Relaxed surfaces of ThRh (Cmcm)

Miller indices refer to the conventional cell with roughly a = 3.9 Å, b = 11.3 Å, c = 4.2 Å. A slab's termination, or an adsorbate's site, needn't be the most stable one. Unless it was free, the lattice is the bulk crystal's, which may come from another functional.

A (010) slab (6 Rh and 6 Th atoms), relaxed in r2SCAN:
12
Lattice="3.8903 0 0 0 4.1173 0 0 0 30.7136" pbc="T T F"
Rh 0 1.029 8.052
Th 1.945 3.088 8.236
Th 0 1.029 10.872
Rh 1.945 3.088 11.301
Rh 1.945 1.029 13.604
Th 0 3.088 14.021
Th 1.945 1.029 16.693
Rh 0 3.088 17.109
Rh 0 1.029 19.413
Th 1.945 3.088 19.842
Th 0 1.029 22.478
Rh 1.945 3.088 22.662

A (010) slab (6 Rh and 6 Th atoms), relaxed in r2SCAN:
12
Lattice="3.8903 0 0 0 4.1173 0 0 0 30.3439" pbc="T T F"
Th 0 1.029 7.85
Rh 1.945 3.088 8.319
Rh 1.945 1.029 10.489
Th 0 3.088 10.948
Th 1.945 1.029 13.605
Rh 0 3.088 14.03
Rh 0 1.029 16.314
Th 1.945 3.088 16.739
Th 0 1.029 19.396
Rh 1.945 3.088 19.855
Rh 1.945 1.029 22.025
Th 0 3.088 22.494
